Mg5Pt2 (C2/c)

The starting structure is a guess, made by putting other elements into another crystal's structure, and relaxing or resizing it with learned potentials.

Structure relaxed by r2SCAN in our DFT code. Relaxed separately: PBEsol (our DFT code) and the machine-learned potential SevenNet-l3i5.

Computing times, on virtual CPUs of a shared AMD EPYC server
Method | k-points | One run
r2SCAN (our DFT code) | 7×7×4 | 1.8 min on 2 CPUs
r2SCAN (VASP) | 7×7×4 | not given
PBEsol (our DFT code) | 7×7×4 | 66 s on 2 CPUs
r2SCAN+D3(BJ)+SOC (our DFT code) | 7×7×4 | 74 s on 8 CPUs
mTASK (VASP) | 7×7×4 | not given
HISS (our DFT code) | 7×7×4 | 89 s on 12 CPUs
HSE06 (our DFT code) | 7×7×4 | 78 s on 12 CPUs
SevenNet-l3i5 | n/a | under 1 s on 1 CPU
One run is the wall time to compute the 14-atom cell from scratch, at fixed geometry with those k-points, plus any analysis of its bands, orbitals and charges, which differs between methods.

The density of states is a broadened average over interpolated bands, and can be 20% or more from the value at the Fermi level itself.

The crystal is monoclinic (C2/c). Its primitive cell in extended XYZ format, in Å:
14
Lattice="7.0287 -2.5003 -0.0052 7.0288 2.5007 -0.0053 -1.2354 -0.0002 7.509" pbc="T T T"
Mg 6.102 -1.642 5.627
Mg 6.72 1.642 1.872
Mg 7.786 -0.887 3.236
Mg 5.036 0.888 4.262
Mg 5.653 -0.887 0.508
Mg 7.169 0.888 6.99
Mg 1.984 0.72 6.181
Mg 10.838 -0.72 1.318
Mg 10.22 0.721 5.072
Mg 2.602 -0.72 2.426
Pt 8.404 -1.564 0.658
Pt 4.418 1.564 6.841
Pt 5.035 -1.565 3.086
Pt 7.787 1.565 4.412

Property | Method and value
Formation energy (eV/atom) | r2SCAN gives −0.653, PBEsol gives −0.585, SevenNet-l3i5 gives −0.633
Volume per atom (Å³) | r2SCAN gives 18.85, PBEsol gives 18.76, SevenNet-l3i5 gives 19.56
Bulk modulus (GPa) | PBEsol gives 65, SevenNet-l3i5 gives 56
Density of states within 0.4 eV of E_F (states/eV per atom) | r2SCAN gives 0.35, PBEsol gives 0.37
Shear modulus (GPa) | PBEsol gives 23, SevenNet-l3i5 gives 13
Debye temperature from elasticity (K) | PBEsol gives 235, SevenNet-l3i5 gives 182

It has no band gap in r2SCAN. It has none in HISS or HSE06 either. The force field EAM has no result, as it relaxes the parent to another structure.

At 0 K, PBEsol finds no imaginary vibration at the zone centre.